Relaxed structures from a DFT study of a vacancy of O at the head-to-tail 90° domain wall on (101) in tetragonal PbTiO3

They can include metastable forms and reference structures, such as a clean host or a free molecule. Learned potentials proposed many of the starting structures, and made any amorphous part.

The defect with the wall at one place (O155Pb52Ti52, charge +2), relaxed in r2SCAN+rVV10:
259
Lattice="5.7218 7.7498 0 -5.7218 7.7498 0 3.587 -0.0001 37.0891" pbc="T T T"
O -4.188 5.813 0.41
O 1.537 5.813 0.419
O -4.184 9.687 0.414
O 1.537 9.69 0.414
O -1.312 1.939 0.474
O -1.313 5.813 0.476
O -1.312 9.688 0.474
O -1.314 13.563 0.475
O 0.136 3.876 1.844
O 0.136 7.751 1.844
O 5.857 7.75 1.842
O 0.136 11.626 1.842
Ti -0.051 1.938 2.116
Ti -0.05 5.813 2.117
Ti -0.051 9.689 2.116
Ti -0.051 13.563 2.116
Pb 2.713 3.876 2.25
Pb 2.713 7.75 2.25
Pb -3.009 7.751 2.25
Pb 2.713 11.625 2.25
O 1.485 1.937 3.288
O -1.374 5.813 3.302
O 1.485 5.813 3.29
O 4.347 5.813 3.301
O -1.375 9.689 3.301
O 1.485 9.689 3.288
O 4.347 9.688 3.301
O 1.486 13.563 3.287
O 2.805 3.876 4.707
O -2.916 7.751 4.706
O 2.805 7.751 4.707
O 2.806 11.626 4.706
Ti -3.163 5.813 4.978
Ti 2.559 5.813 4.979
Ti -3.163 9.688 4.979
Ti 2.559 9.688 4.979
Pb -0.418 3.876 5.09
Pb -0.418 7.75 5.09
Pb 5.304 7.751 5.09
Pb -0.418 11.625 5.09
O 1.251 1.938 6.159
O -1.604 5.813 6.153
O 1.251 5.813 6.159
O 4.119 5.813 6.152
O -1.603 9.688 6.152
O 1.251 9.688 6.159
O 4.118 9.688 6.152
O 1.251 13.563 6.158
O -0.29 3.876 7.577
O -0.29 7.751 7.577
O 5.432 7.751 7.576
O -0.29 11.626 7.576
Ti -0.546 1.938 7.833
Ti -0.547 5.813 7.833
Ti -0.546 9.688 7.833
Ti -0.546 13.563 7.833
Pb 2.194 3.876 7.943
Pb -3.528 7.751 7.943
Pb 2.194 7.75 7.943
Pb 2.194 11.625 7.943
O 1.025 1.938 9.011
O -1.85 5.813 9.022
O 1.026 5.813 9.011
O 3.871 5.813 9.019
O -1.85 9.688 9.021
O 1.025 9.689 9.011
O 3.872 9.688 9.021
O 1.026 13.563 9.011
O 2.342 3.875 10.436
O -3.38 7.75 10.437
O 2.342 7.751 10.436
O 2.342 11.626 10.436
Ti 2.094 1.938 10.682
Ti 2.093 5.813 10.682
Ti 2.094 9.688 10.682
Ti 2.094 13.563 10.682
Pb -0.898 3.876 10.782
Pb -0.898 7.75 10.782
Pb 4.824 7.751 10.78
Pb -0.898 11.624 10.78
O 0.79 1.938 11.883
O -2.058 5.813 11.865
O 0.79 5.813 11.883
O 3.666 5.813 11.859
O -2.056 9.687 11.862
O 0.79 9.688 11.883
O 3.665 9.689 11.862
O 0.789 13.563 11.882
O -0.722 3.876 13.273
O -0.722 7.75 13.273
O 4.999 7.751 13.27
O -0.723 11.625 13.271
Ti -0.913 5.813 13.528
Ti 4.807 5.813 13.522
Ti -0.915 9.687 13.527
Ti 4.807 9.689 13.527
Pb 1.819 3.872 13.591
Pb -3.905 7.749 13.59
Pb 1.818 7.753 13.591
Pb 1.816 11.626 13.59
O 0.602 1.935 14.684
O -2.258 5.813 14.748
O 0.605 5.813 14.682
O 3.456 5.813 14.733
O -2.264 9.688 14.74
O 0.602 9.69 14.684
O 3.458 9.688 14.74
O 0.602 13.563 14.681
O 1.995 3.874 16.105
O -3.726 7.75 16.108
O 1.995 7.752 16.105
O 1.996 11.626 16.108
Ti 2.194 1.933 16.329
Ti 2.187 5.813 16.32
Ti 2.194 9.692 16.329
Ti 2.198 13.563 16.331
Pb -0.566 3.875 16.439
Pb 5.156 7.748 16.423
Pb -0.566 7.75 16.439
Pb -0.566 11.628 16.423
O 0.645 1.946 17.532
O 0.638 5.813 17.528
O 3.501 5.813 17.532
O -2.218 9.687 17.549
O 0.645 9.68 17.532
O 3.504 9.689 17.549
O 0.641 13.563 17.517
O -2.231 5.813 17.57
O 5.033 7.755 18.936
O -0.689 11.621 18.936
O -0.699 3.878 18.957
O -0.699 7.747 18.957
Pb 2.553 3.865 19.222
Ti -0.429 5.813 19.178
Ti 5.309 5.813 19.159
Pb 2.553 7.761 19.222
Ti -0.437 9.695 19.164
Ti 5.285 9.68 19.164
Pb -3.17 7.728 19.291
Pb 2.551 11.647 19.291
O 3.727 5.813 20.333
O 0.845 1.961 20.396
O -1.99 5.813 20.427
O 0.869 5.813 20.375
O -2.009 9.679 20.374
O 0.845 9.665 20.396
O 3.713 9.697 20.374
O 0.866 13.563 20.374
O 2.385 3.883 21.758
O 2.385 7.742 21.758
O -3.325 7.756 21.837
O 2.397 11.619 21.837
Ti 2.713 5.813 21.946
Ti 2.657 1.955 22.009
Pb -0.08 3.793 22.016
Pb -0.08 7.832 22.016
Ti 2.657 9.67 22.009
Ti 2.694 13.563 22.091
Pb 5.644 7.723 22.152
Pb -0.078 11.652 22.152
O 1.059 2.006 23.227
O 1.129 5.813 23.189
O 3.98 5.813 23.171
O 1.059 9.62 23.227
O -1.772 9.695 23.22
O 3.949 9.681 23.22
O 1.087 13.563 23.221
O -1.784 5.813 23.361
O 5.521 7.747 24.634
O -0.201 11.628 24.635
O -0.377 3.942 24.747
Ti 0.095 5.813 24.651
O -0.377 7.684 24.747
Ti 5.795 5.813 24.919
Pb -2.87 7.918 24.906
Ti -0.031 9.652 24.877
Ti 5.691 9.724 24.876
Pb 2.852 11.457 24.906
Pb 3.012 3.92 25.006
Pb 3.013 7.706 25.006
O 4.116 9.633 26.017
O -1.605 9.742 26.017
O 1.452 13.563 26.049
O 1.287 1.946 26.058
O 1.209 5.813 26.05
O 4.198 5.813 26.066
O 1.287 9.68 26.058
O -2.781 7.693 27.339
O 2.941 11.683 27.338
O 2.846 3.876 27.478
O 2.846 7.75 27.478
Ti 3.047 1.925 27.72
Ti 3.047 9.701 27.72
Ti 3.075 5.813 27.767
Ti 2.862 13.563 27.818
Pb 0.289 3.925 27.853
Pb 0.289 7.701 27.853
Pb 5.915 7.837 27.906
Pb 0.193 11.539 27.905
O -1.332 5.813 28.755
O 1.531 1.87 28.895
O 1.519 5.813 28.911
O 4.39 5.813 28.934
O -1.326 9.702 28.868
O 4.396 9.674 28.867
O 1.531 9.756 28.895
O 1.511 13.563 28.984
O 0.231 3.869 30.314
O 5.911 7.747 30.337
O 0.231 7.757 30.314
O 0.189 11.629 30.337
Ti 0.471 5.813 30.62
Ti 0.461 9.685 30.625
Ti 6.183 9.692 30.625
Ti 6.133 5.813 30.683
Pb 3.411 3.862 30.774
Pb -2.283 7.754 30.767
Pb 3.411 7.764 30.774
Pb 3.439 11.622 30.767
O -1.103 5.813 31.747
O 1.781 1.934 31.783
O 1.773 5.813 31.794
O 4.607 5.813 31.808
O -1.094 9.679 31.773
O 1.781 9.692 31.783
O 4.628 9.697 31.773
O 1.755 13.563 31.816
O 3.35 3.873 33.219
O -2.372 7.749 33.201
O 3.35 7.754 33.219
O 3.35 11.627 33.201
Ti 3.585 1.939 33.511
Ti 3.578 5.813 33.529
Ti 3.585 9.688 33.511
Ti 3.577 13.563 33.501
Pb 0.835 3.874 33.639
Pb 0.835 7.752 33.639
Pb 6.564 7.753 33.64
Pb 0.842 11.623 33.64
O 2.043 1.932 34.664
O -0.806 5.813 34.653
O 2.036 5.813 34.669
O 4.913 5.813 34.682
O -0.805 9.683 34.668
O 2.043 9.694 34.664
O 4.917 9.693 34.668
O 2.047 13.563 34.668
O 0.736 3.876 36.078
O 0.736 7.751 36.078
O 6.456 7.751 36.083
O 0.735 11.625 36.083
Ti 0.909 5.813 36.383
Ti 6.627 5.813 36.383
Ti 0.908 9.688 36.382
Ti 6.63 9.688 36.382
Pb 3.875 3.873 36.478
Pb -1.849 7.749 36.475
Pb 3.875 7.753 36.478
Pb 3.872 11.627 36.475

The defect with the wall at one place (O155Pb52Ti52, charge +2), relaxed in r2SCAN+rVV10:
259
Lattice="5.7218 7.7498 0 -5.7218 7.7498 0 2.1353 -0.0001 37.0891" pbc="T T T"
O 1.067 1.939 0.417
O 1.071 5.813 0.419
O 1.067 9.688 0.417
O 1.072 13.563 0.425
O -1.783 5.813 0.472
O 3.939 5.813 0.474
O -1.784 9.688 0.473
O 3.937 9.688 0.473
O -0.315 3.876 1.839
O -0.315 7.75 1.839
O 5.404 7.751 1.844
O -0.318 11.625 1.844
Ti -0.518 1.941 2.056
Ti -0.514 5.813 2.06
Ti -0.518 9.685 2.056
Ti -0.515 13.563 2.064
Pb 2.235 3.876 2.157
Pb -3.487 7.737 2.164
Pb 2.235 7.75 2.157
Pb 2.235 11.639 2.164
O 1.041 1.937 3.258
O -1.822 5.813 3.279
O 1.041 5.813 3.264
O 3.901 5.813 3.284
O -1.821 9.685 3.283
O 1.041 9.689 3.258
O 3.901 9.691 3.283
O 1.036 13.563 3.274
O 2.395 3.875 4.676
O -3.344 7.744 4.679
O 2.395 7.751 4.676
O 2.378 11.632 4.679
Ti -3.602 5.813 4.931
Ti 2.142 5.813 4.895
Ti -3.588 9.68 4.885
Ti 2.134 9.696 4.885
Pb -0.865 3.892 4.988
Pb -0.865 7.734 4.988
Pb 4.866 7.771 4.959
Pb -0.856 11.605 4.959
O 0.85 1.955 6.111
O -2.017 5.813 6.104
O 0.859 5.813 6.121
O 3.73 5.813 6.101
O -2.014 9.692 6.102
O 0.85 9.671 6.111
O 3.708 9.683 6.102
O 0.809 13.563 6.142
O -0.662 3.869 7.513
O 5.056 7.74 7.509
O -0.662 7.756 7.513
O -0.666 11.636 7.509
Ti -0.933 1.922 7.737
Pb 1.77 3.785 7.733
Pb 1.77 7.841 7.733
Ti -0.933 9.704 7.737
Ti -0.833 13.563 7.659
Ti -0.904 5.813 7.766
Pb -3.874 7.753 7.872
Pb 1.847 11.623 7.871
O 0.663 1.93 8.923
O -2.215 5.813 8.946
O 0.663 9.696 8.923
O 0.658 13.563 8.925
O 0.65 5.813 8.978
O 3.499 5.813 8.951
O -2.214 9.692 8.958
O 3.508 9.684 8.959
Ti 2.164 5.813 10.204
O -3.721 7.752 10.343
O 2.001 11.624 10.343
O 1.938 3.907 10.383
O 1.938 7.719 10.383
Ti 1.738 1.985 10.588
Ti 1.738 9.641 10.588
Ti 1.748 13.563 10.604
Pb -1.301 3.842 10.697
Pb -1.301 7.784 10.698
Pb 4.604 7.837 10.781
Pb -1.118 11.538 10.781
O 0.424 1.917 11.769
O -2.384 5.813 11.783
O 3.242 5.813 11.774
O -2.406 9.676 11.755
O 0.424 9.709 11.769
O 3.316 9.699 11.755
O 0.427 13.563 11.772
O -1.133 3.911 13.185
O -1.133 7.715 13.184
O 4.571 7.762 13.196
O -1.151 11.614 13.196
Ti 4.303 5.813 13.473
Ti -1.398 9.658 13.483
Ti 4.324 9.718 13.483
Ti -1.485 5.813 13.556
Pb -4.403 7.755 13.632
Pb 1.319 11.621 13.632
Pb 1.375 3.837 13.651
Pb 1.375 7.788 13.651
O 0.156 1.956 14.633
O 0.155 5.813 14.58
O 2.995 5.813 14.642
O -2.728 9.685 14.627
O 0.156 9.67 14.633
O 2.993 9.691 14.627
O 0.129 13.563 14.645
O -2.781 5.813 14.718
O 1.429 3.876 16.043
O 1.429 7.75 16.043
O -4.323 7.759 16.086
O 1.399 11.617 16.086
Ti 1.18 5.813 16.342
Ti 1.172 1.933 16.38
Ti 1.172 9.694 16.38
Ti 1.166 13.563 16.369
Pb -1.802 3.87 16.532
Pb 3.93 7.743 16.506
Pb -1.802 7.756 16.532
Pb -1.792 11.633 16.506
O -0.158 1.953 17.526
O -3.012 5.813 17.541
O -0.152 5.813 17.486
O 2.716 5.813 17.515
O -3.004 9.695 17.527
O -0.158 9.674 17.526
O 2.718 9.681 17.527
O -0.163 13.563 17.524
O -1.722 3.876 18.957
O -1.722 7.75 18.957
O 4.006 7.75 18.953
O -1.716 11.626 18.953
Ti 3.77 5.813 19.244
Ti -1.964 5.813 19.255
Ti -1.953 9.692 19.253
Ti 3.769 9.684 19.253
Pb 0.79 3.879 19.374
Pb 0.79 7.747 19.374
Pb 6.51 7.748 19.375
Pb 0.788 11.628 19.374
O 2.441 1.942 20.414
O -0.404 5.813 20.394
O 2.442 5.813 20.407
O 5.316 5.813 20.399
O -0.405 9.687 20.401
O 2.441 9.684 20.414
O 5.317 9.689 20.401
O 2.437 13.563 20.423
O 0.906 3.877 21.813
O 0.906 7.75 21.813
O 6.628 7.751 21.817
O 0.906 11.625 21.816
Ti 0.736 1.939 22.115
Ti 0.734 5.813 22.114
Ti 0.736 9.688 22.115
Ti 0.737 13.563 22.116
Pb 3.487 3.878 22.21
Pb 3.487 7.749 22.21
Pb -2.234 7.753 22.212
Pb 3.488 11.623 22.212
O 2.241 1.939 23.24
O 2.24 5.813 23.238
O 2.241 9.687 23.24
O 2.239 13.563 23.243
O -0.631 5.813 23.296
O 5.092 5.813 23.297
O -0.629 9.687 23.298
O 5.092 9.689 23.298
O 3.649 3.876 24.668
O -2.074 7.751 24.668
O 3.649 7.75 24.668
O 3.648 11.625 24.668
Ti -1.889 5.813 24.939
Ti 3.835 5.813 24.939
Ti -1.888 9.689 24.939
Ti 3.834 9.687 24.939
Pb 1.067 3.876 25.071
Pb 1.067 7.751 25.071
Pb 6.789 7.751 25.071
Pb 1.067 11.625 25.071
O 2.301 1.939 26.113
O -0.561 5.813 26.122
O 2.3 5.813 26.112
O 5.161 5.813 26.123
O -0.561 9.688 26.123
O 2.301 9.688 26.113
O 5.16 9.688 26.123
O 2.301 13.563 26.114
O 0.983 3.876 27.531
O 0.983 7.75 27.531
O 6.706 7.751 27.531
O 0.984 11.625 27.532
Ti 1.233 1.938 27.802
Ti 1.233 5.813 27.801
Ti 1.233 9.688 27.802
Ti 1.233 13.563 27.802
Pb 4.209 3.875 27.911
Pb -1.512 7.751 27.911
Pb 4.209 7.751 27.911
Pb 4.209 11.626 27.911
O 2.541 1.938 28.982
O -0.327 5.813 28.975
O 2.541 5.813 28.982
O 5.395 5.813 28.976
O -0.327 9.688 28.976
O 2.541 9.688 28.982
O 5.395 9.688 28.976
O 2.541 13.563 28.983
O 4.085 3.876 30.401
O -1.637 7.75 30.401
O 4.084 7.751 30.401
O 4.085 11.626 30.401
Ti -1.378 5.813 30.656
Ti 4.344 5.813 30.656
Ti -1.378 9.688 30.656
Ti 4.344 9.688 30.656
Pb 1.604 3.875 30.764
Pb 1.604 7.751 30.764
Pb 7.326 7.75 30.765
Pb 1.604 11.626 30.765
O 2.772 1.938 31.835
O -0.074 5.813 31.844
O 2.772 5.813 31.835
O 5.648 5.813 31.844
O -0.074 9.688 31.844
O 2.772 9.688 31.835
O 5.648 9.688 31.844
O 2.772 13.563 31.836
O 1.458 3.876 33.261
O 1.458 7.751 33.261
O 7.18 7.75 33.262
O 1.458 11.625 33.262
Ti 1.707 1.938 33.505
Ti 1.707 5.813 33.504
Ti 1.707 9.688 33.505
Ti 1.708 13.563 33.506
Pb 4.698 3.875 33.603
Pb -1.024 7.751 33.603
Pb 4.698 7.751 33.603
Pb 4.698 11.625 33.603
O 3.012 1.938 34.706
O 0.136 5.813 34.686
O 3.011 5.813 34.706
O 5.858 5.813 34.686
O 0.136 9.688 34.686
O 3.012 9.688 34.707
O 5.858 9.688 34.686
O 3.011 13.563 34.709
O 4.529 3.875 36.097
O -1.193 7.75 36.097
O 4.529 7.751 36.097
O 4.528 11.626 36.097
Ti -1.003 5.813 36.349
Ti 4.72 5.813 36.35
Ti -1.005 9.687 36.35
Ti 4.717 9.689 36.35
Pb 1.982 3.877 36.408
Pb 1.982 7.749 36.408
Pb 7.703 7.75 36.412
Pb 1.981 11.626 36.412

The defect with the wall at one place (O155Pb52Ti52, charge +2), relaxed in r2SCAN+rVV10:
259
Lattice="5.7218 7.7498 0 -5.7218 7.7498 0 3.587 -0.0001 37.0891" pbc="T T T"
O -4.198 5.813 0.436
O 1.524 5.813 0.436
O -4.198 9.688 0.436
O 1.524 9.688 0.436
O -1.33 1.938 0.493
O -1.33 5.813 0.493
O -1.33 9.688 0.493
O -1.33 13.563 0.494
O 0.124 3.876 1.862
O 0.124 7.751 1.863
O 5.846 7.75 1.862
O 0.124 11.626 1.862
Ti -0.071 1.938 2.106
Ti -0.07 5.813 2.106
Ti -0.071 9.688 2.106
Ti -0.07 13.563 2.106
Pb 2.689 3.876 2.226
Pb -3.032 7.751 2.224
Pb 2.689 7.75 2.226
Pb 2.69 11.625 2.224
O 1.473 1.938 3.295
O -1.386 5.813 3.31
O 1.472 5.813 3.297
O 4.337 5.813 3.312
O -1.385 9.689 3.311
O 1.473 9.688 3.295
O 4.337 9.687 3.311
O 1.473 13.563 3.296
O 2.797 3.876 4.716
O 2.797 7.75 4.716
O -2.922 7.751 4.714
O 2.799 11.625 4.714
Ti -3.18 5.813 4.959
Ti 2.539 5.813 4.963
Ti -3.185 9.688 4.961
Ti 2.537 9.688 4.961
Pb -0.443 3.873 5.05
Pb 5.278 7.747 5.053
Pb -0.443 7.753 5.05
Pb -0.444 11.629 5.053
O -1.609 5.813 6.144
O -1.614 9.689 6.149
O 4.108 9.686 6.149
O 1.24 1.936 6.159
O 1.241 5.813 6.163
O 4.107 5.813 6.153
O 1.24 9.69 6.159
O 1.246 13.563 6.162
O -0.294 3.873 7.577
O 5.426 7.749 7.578
O -0.294 7.753 7.577
O -0.296 11.627 7.578
Ti -0.566 1.934 7.803
Ti -0.556 5.813 7.799
Ti -0.566 9.692 7.803
Ti -0.564 13.563 7.816
Pb 2.173 3.88 7.9
Pb -3.553 7.743 7.898
Pb 2.173 7.745 7.9
Pb 2.169 11.633 7.898
O 1.017 1.938 9.003
O -1.859 5.813 8.998
O 1.02 5.813 9.007
O 3.856 5.813 9.017
O -1.861 9.689 9.011
O 1.017 9.688 9.003
O 3.861 9.686 9.011
O 1.016 13.563 9.01
O 2.339 3.877 10.427
O 2.339 7.748 10.427
O -3.371 7.751 10.427
O 2.351 11.625 10.427
Ti 2.098 1.943 10.634
Ti 2.098 9.683 10.634
Pb -0.893 3.868 10.693
Ti 2.108 5.813 10.66
Pb 4.826 7.74 10.749
Pb -0.893 7.758 10.693
Pb -0.896 11.636 10.749
Ti 2.115 13.563 10.659
O -2.022 5.813 11.799
O 3.669 5.813 11.843
O -2.046 9.688 11.841
O 3.676 9.688 11.841
O 0.809 1.907 11.868
O 0.78 5.813 11.871
O 0.809 9.719 11.868
O 0.82 13.563 11.898
O -0.681 3.876 13.214
O -0.681 7.749 13.214
O 5.017 7.752 13.255
O -0.705 11.623 13.255
Ti -0.717 5.813 13.379
Ti 4.886 5.813 13.524
Pb -3.894 7.819 13.475
Ti -0.874 9.645 13.468
Ti 4.848 9.731 13.468
Pb 1.828 11.556 13.475
Pb 1.964 3.862 13.595
Pb 1.964 7.764 13.595
O 0.64 1.927 14.649
O -2.167 5.813 14.649
O 0.664 5.813 14.625
O 0.64 9.698 14.649
O 3.484 5.813 14.689
O -2.241 9.648 14.693
O 3.481 9.728 14.693
O 0.622 13.563 14.739
Ti 2.393 13.563 16.022
O 2.068 3.878 16.055
O 2.068 7.747 16.055
O -3.79 7.693 16.155
O 1.932 11.683 16.155
Ti 2.173 1.885 16.31
Ti 2.267 5.813 16.338
Pb 5.032 7.914 16.342
Ti 2.173 9.741 16.309
Pb -0.689 11.462 16.341
Pb -0.495 3.907 16.438
Pb -0.495 7.719 16.438
O 0.646 1.983 17.459
O -2.278 5.813 17.486
O 0.703 5.813 17.493
O 3.659 5.813 17.482
O 0.646 9.642 17.459
O -2.192 9.696 17.481
O 3.529 9.68 17.481
O 5.125 7.699 18.77
O -0.597 11.677 18.77
O -0.681 3.873 18.891
O -0.681 7.753 18.891
Ti -0.487 5.813 19.185
Ti 5.024 5.813 19.237
Ti -0.515 9.707 19.151
Ti 5.207 9.67 19.151
Pb 2.345 3.788 19.324
Pb -3.272 7.696 19.271
Pb 2.344 7.838 19.324
Pb 2.45 11.68 19.272
O 0.844 13.563 20.164
O 0.839 1.95 20.3
O -2.031 5.813 20.333
O 3.698 9.627 20.319
O -2.023 9.749 20.319
O 0.839 9.677 20.3
O 0.832 5.813 20.353
O 3.679 5.813 20.409
O -3.35 7.755 21.726
O 2.372 11.622 21.726
O 2.332 3.878 21.753
O 2.332 7.749 21.753
Ti 2.586 1.934 22.041
Ti 2.586 9.693 22.041
Ti 2.598 13.563 22.037
Ti 2.541 5.813 22.096
Pb -0.187 3.863 22.192
Pb -0.187 7.764 22.192
Pb 5.56 7.756 22.187
Pb -0.162 11.62 22.187
O 1.035 1.927 23.192
O -1.825 5.813 23.213
O 1.014 5.813 23.222
O 3.88 5.813 23.235
O -1.815 9.69 23.201
O 1.035 9.7 23.192
O 3.906 9.686 23.201
O 1.026 13.563 23.163
O -0.259 3.872 24.631
O 5.461 7.749 24.614
O -0.259 7.754 24.631
O -0.261 11.627 24.614
Ti -0.027 5.813 24.939
Ti 5.693 5.813 24.913
Ti -0.021 9.688 24.923
Ti 5.701 9.689 24.923
Pb 2.949 3.874 25.063
Pb -2.779 7.752 25.064
Pb 2.949 7.752 25.063
Pb 2.942 11.625 25.064
O 1.301 1.933 26.08
O -1.574 5.813 26.086
O 1.298 5.813 26.092
O 4.157 5.813 26.085
O -1.568 9.694 26.081
O 1.301 9.693 26.08
O 4.154 9.683 26.082
O 1.3 13.563 26.063
O 2.856 3.876 27.512
O -2.865 7.75 27.507
O 2.856 7.751 27.512
O 2.857 11.626 27.507
Ti 3.104 1.938 27.798
Ti 3.103 5.813 27.798
Ti 3.104 9.688 27.798
Ti 3.103 13.563 27.801
Pb 0.355 3.875 27.931
Pb 0.355 7.751 27.931
Pb 6.074 7.75 27.927
Pb 0.352 11.626 27.927
O 1.547 1.937 28.957
O -1.304 5.813 28.966
O 1.547 5.813 28.96
O 4.417 5.813 28.965
O -1.303 9.688 28.964
O 1.547 9.69 28.957
O 4.419 9.688 28.964
O 1.544 13.563 28.954
O 0.251 3.875 30.387
O 0.251 7.751 30.387
O 5.972 7.75 30.384
O 0.25 11.626 30.384
Ti 0.5 5.813 30.666
Ti 6.22 5.813 30.665
Ti 0.5 9.689 30.665
Ti 6.222 9.688 30.665
Pb 3.476 3.876 30.788
Pb -2.245 7.751 30.79
Pb 3.477 7.75 30.788
Pb 3.477 11.625 30.79
O 1.814 1.937 31.835
O -1.06 5.813 31.832
O 1.814 5.813 31.837
O 4.662 5.813 31.831
O -1.06 9.689 31.831
O 1.814 9.689 31.835
O 4.662 9.688 31.831
O 1.814 13.563 31.834
O 3.358 3.876 33.258
O -2.363 7.75 33.258
O 3.358 7.751 33.258
O 3.358 11.626 33.258
Ti 3.6 1.938 33.528
Ti 3.6 5.813 33.528
Ti 3.6 9.688 33.528
Ti 3.601 13.563 33.528
Pb 0.865 3.875 33.639
Pb 0.865 7.751 33.639
Pb 6.586 7.75 33.639
Pb 0.865 11.626 33.639
O 2.039 1.938 34.694
O -0.807 5.813 34.712
O 2.039 5.813 34.694
O 4.914 5.813 34.711
O -0.808 9.688 34.711
O 2.039 9.688 34.694
O 4.914 9.688 34.711
O 2.039 13.563 34.694
O 0.717 3.875 36.107
O 0.717 7.751 36.107
O 6.439 7.75 36.107
O 0.717 11.625 36.107
Ti 0.9 5.813 36.383
Ti 6.622 5.813 36.383
Ti 0.9 9.688 36.383
Ti 6.622 9.688 36.383
Pb 3.882 3.876 36.461
Pb -1.84 7.75 36.46
Pb 3.882 7.75 36.461
Pb 3.882 11.625 36.46
